Relaxed structures: Pnma Ru4Si3(010) on Pm-3m PdCu3(111)

1 cell of Ru4Si3(010) on 4 of PdCu3(111), with [100] along [10-1]; the film is strained by +4.9% and +0.2% in the plane and −1.9% along its normal. The learned potential PET-MAD placed the film on the substrate, for up to three pairs of terminations. DFT then relaxed up to 6 Å on each side of the interface, with the rest of the substrate held and the rest of the film rigid, and the same atoms of each slab alone.

The interface (72 Cu, 24 Pd, 48 Ru and 36 Si atoms), relaxed in r2SCAN+rVV10:
180
Lattice="5.1834 0 0 0 17.956 0 0 0 35.84" pbc="T T F"
Pd 2.592 1.5 6.688
Cu 5.183 1.469 6.741
Cu 1.32 3.759 6.742
Cu 3.86 3.76 6.743
Pd 0 5.989 6.688
Cu 2.591 5.958 6.741
Cu 1.269 8.249 6.743
Cu 3.912 8.248 6.742
Cu 5.183 10.447 6.741
Pd 2.592 10.478 6.688
Cu 1.32 12.736 6.742
Cu 3.86 12.738 6.743
Cu 2.591 14.936 6.741
Pd 0 14.967 6.688
Cu 1.269 17.227 6.743
Cu 3.912 17.226 6.742
Cu 1.304 0.757 8.807
Cu 3.878 0.756 8.807
Pd 0 2.996 8.808
Cu 2.591 2.986 8.807
Cu 1.286 5.245 8.807
Cu 3.896 5.246 8.807
Pd 2.591 7.485 8.808
Cu 5.182 7.475 8.807
Cu 1.304 9.735 8.807
Cu 3.878 9.734 8.807
Pd 0 11.974 8.808
Cu 2.591 11.964 8.807
Cu 1.286 14.223 8.807
Cu 3.896 14.224 8.807
Pd 2.591 16.463 8.808
Cu 5.182 16.453 8.807
Pd 0.001 0.002 10.893
Cu 2.592 0 10.904
Cu 1.293 2.248 10.905
Cu 3.887 2.246 10.903
Cu 0 4.489 10.904
Pd 2.593 4.49 10.893
Cu 1.296 6.735 10.903
Cu 3.885 6.737 10.905
Pd 0.001 8.98 10.893
Cu 2.592 8.978 10.904
Cu 1.293 11.226 10.905
Cu 3.887 11.224 10.903
Cu 0 13.467 10.904
Pd 2.593 13.469 10.893
Cu 1.296 15.713 10.903
Cu 3.885 15.715 10.905
Pd 2.577 1.51 13.01
Cu 5.172 1.479 12.975
Cu 1.305 3.759 12.99
Cu 3.88 3.755 13.008
Cu 2.59 5.993 13.036
Pd 5.178 5.987 13.03
Cu 1.289 8.221 13.026
Cu 3.878 8.217 13.035
Cu 0.006 10.473 12.992
Pd 2.598 10.466 13.009
Cu 1.306 12.717 12.997
Cu 3.895 12.715 12.991
Cu 2.588 14.957 12.986
Pd 5.179 14.964 12.992
Cu 1.283 17.216 12.991
Cu 3.87 17.207 12.983
Pd 0.035 2.95 15.037
Cu 1.287 0.725 15.117
Cu 3.883 0.719 15.067
Cu 2.607 3.021 15.125
Cu 1.305 5.222 15.134
Cu 1.281 9.717 15.091
Cu 3.945 9.725 15.096
Pd 0.02 11.98 15.095
Cu 2.633 11.98 15.094
Cu 1.289 14.213 15.079
Cu 3.868 14.201 15.084
Pd 2.567 16.445 15.07
Cu 5.149 16.464 15.074
Cu 3.884 5.234 15.162
Pd 2.561 7.477 15.186
Cu 5.153 7.465 15.17
Cu 3.909 2.188 17.089
Cu 0.02 4.332 17.12
Cu 2.677 9.194 17.097
Cu 1.405 11.268 17.11
Cu 1.187 15.739 17.142
Cu 1.384 2.16 17.24
Pd 2.54 13.517 17.233
Cu 5.163 13.582 17.19
Cu 3.812 15.694 17.163
Cu 2.562 17.887 17.21
Pd 5.125 17.931 17.236
Cu 1.163 6.668 17.317
Pd 0.051 8.971 17.338
Cu 4.009 11.334 17.274
Pd 2.595 4.517 17.359
Cu 3.78 6.784 17.356
Si 3.929 0.464 19.269
Si 0.6 2.968 19.329
Ru 2.197 8.208 19.319
Si 3.156 10.562 19.323
Si 1.331 13.067 19.272
Ru 3.139 2.82 19.399
Ru 4.82 5.316 19.352
Si 2.108 5.673 19.41
Si 4.68 7.847 19.405
Ru 0.532 10.701 19.393
Ru 2.335 15.447 19.381
Ru 4.936 16.037 19.409
Ru 1.413 0.387 19.474
Ru 4.011 13.159 19.471
Si 2.25 1.67 21.308
Ru 4.937 1.826 21.321
Si 3.998 4.141 21.265
Ru 1.46 4.246 21.311
Ru 3.219 6.539 21.324
Ru 0.627 7.006 21.331
Ru 4.032 9.286 21.292
Si 1.408 9.386 21.255
Ru 2.342 11.709 21.313
Si 4.838 11.867 21.302
Ru 0.733 14.173 21.28
Si 3.594 14.784 21.305
Si 1.01 16.709 21.315
Ru 3.324 17.315 21.275
Ru 1.415 0.351 23.241
Si 4.088 0.438 23.249
Ru 4.004 13.178 23.238
Ru 2.302 15.485 23.248
Ru 4.893 16.006 23.249
Ru 3.123 2.777 23.264
Si 0.651 2.893 23.272
Ru 4.807 5.185 23.254
Si 1.972 5.806 23.273
Si 4.564 7.737 23.273
Ru 2.216 8.356 23.256
Si 3.241 10.642 23.27
Ru 0.526 10.755 23.257
Si 1.494 13.096 23.254
Si 2.259 1.67 25.205
Ru 4.956 1.767 25.237
Si 4.023 4.118 25.208
Ru 1.485 4.191 25.215
Ru 3.214 6.516 25.206
Ru 0.622 7.021 25.203
Ru 4.076 9.345 25.22
Si 1.425 9.42 25.207
Ru 2.36 11.768 25.239
Si 4.847 11.864 25.207
Ru 0.66 14.161 25.22
Si 3.477 14.721 25.182
Si 0.887 16.771 25.181
Ru 3.253 17.331 25.219
Si 2.021 5.644 27.139
Si 4.591 7.859 27.136
Ru 2.225 15.51 27.086
Ru 4.818 15.981 27.084
Ru 1.427 0.34 27.155
Ru 3.131 2.795 27.171
Si 0.611 2.898 27.229
Ru 4.81 5.225 27.177
Ru 2.208 8.311 27.173
Si 3.198 10.632 27.231
Ru 0.535 10.745 27.177
Ru 4.012 13.198 27.154
Si 3.999 0.419 27.25
Si 1.406 13.119 27.253
Ru 0.659 7.046 28.95
Ru 3.247 6.491 28.953
Ru 4.109 9.345 29.046
Si 3.186 14.491 29.029
Si 0.589 17.006 29.027
Si 2.299 1.604 29.145
Ru 4.933 1.662 29.106
Ru 1.516 4.175 29.051
Ru 2.344 11.873 29.109
Si 4.882 11.938 29.145
Ru 0.591 14.371 29.113
Ru 3.185 17.122 29.114
Si 4.155 4.119 29.201
Si 1.567 9.416 29.2

The strained slab of Pnma Ru4Si3(010) alone (48 Ru and 36 Si atoms), relaxed in r2SCAN+rVV10:
84
Lattice="5.1834 0 0 0 17.956 0 0 0 23.04" pbc="T T F"
Si 3.92 0.452 6.579
Si 0.608 2.944 6.603
Ru 3.124 2.932 6.631
Ru 4.905 5.342 6.634
Ru 2.313 8.191 6.634
Ru 0.531 10.599 6.631
Si 3.197 10.588 6.604
Si 1.327 13.077 6.579
Ru 1.386 0.38 6.705
Si 2.267 5.522 6.705
Si 4.857 8.006 6.705
Ru 3.976 13.15 6.705
Ru 2.236 15.451 6.796
Ru 4.828 16.034 6.795
Si 2.259 1.679 8.524
Si 4.042 4.152 8.514
Si 1.45 9.378 8.515
Si 4.849 11.852 8.524
Ru 4.93 1.817 8.586
Ru 1.473 4.236 8.632
Ru 3.266 6.554 8.624
Ru 0.674 6.977 8.625
Ru 4.065 9.295 8.632
Ru 2.337 11.713 8.588
Ru 0.679 14.156 8.589
Si 3.522 14.69 8.604
Si 0.932 16.793 8.603
Ru 3.272 17.329 8.588
Ru 1.392 0.37 10.531
Si 4.076 0.441 10.545
Ru 3.132 2.768 10.536
Ru 4.82 5.182 10.537
Ru 2.229 8.349 10.538
Ru 0.539 10.762 10.537
Si 1.482 13.089 10.547
Ru 3.983 13.159 10.533
Ru 2.281 15.477 10.534
Ru 4.873 16.009 10.533
Si 0.652 2.876 10.555
Si 1.997 5.79 10.559
Si 4.59 7.741 10.559
Si 3.244 10.653 10.558
Si 2.254 1.667 12.49
Ru 4.952 1.764 12.521
Si 4.018 4.116 12.493
Ru 1.48 4.188 12.5
Ru 3.209 6.513 12.491
Ru 0.617 7.019 12.488
Ru 4.071 9.342 12.504
Si 1.42 9.417 12.492
Ru 2.356 11.765 12.524
Si 4.842 11.861 12.492
Ru 0.655 14.158 12.505
Si 3.472 14.718 12.467
Si 0.882 16.768 12.466
Ru 3.249 17.328 12.503
Ru 1.422 0.338 14.44
Si 2.016 5.642 14.423
Si 4.586 7.856 14.421
Ru 4.007 13.195 14.439
Ru 2.22 15.507 14.371
Ru 4.813 15.978 14.369
Si 3.994 0.416 14.535
Ru 3.126 2.793 14.456
Si 0.607 2.895 14.514
Ru 4.806 5.223 14.461
Ru 2.203 8.308 14.457
Si 3.193 10.629 14.515
Ru 0.53 10.743 14.462
Si 1.401 13.116 14.538
Ru 3.242 6.489 16.237
Ru 0.654 7.043 16.235
Ru 1.511 4.173 16.335
Ru 4.104 9.343 16.33
Si 3.181 14.489 16.314
Si 0.584 17.003 16.312
Si 2.294 1.601 16.43
Ru 4.928 1.659 16.391
Ru 2.339 11.87 16.394
Si 4.877 11.935 16.43
Ru 0.586 14.368 16.398
Ru 3.18 17.119 16.399
Si 4.15 4.116 16.486
Si 1.562 9.413 16.485
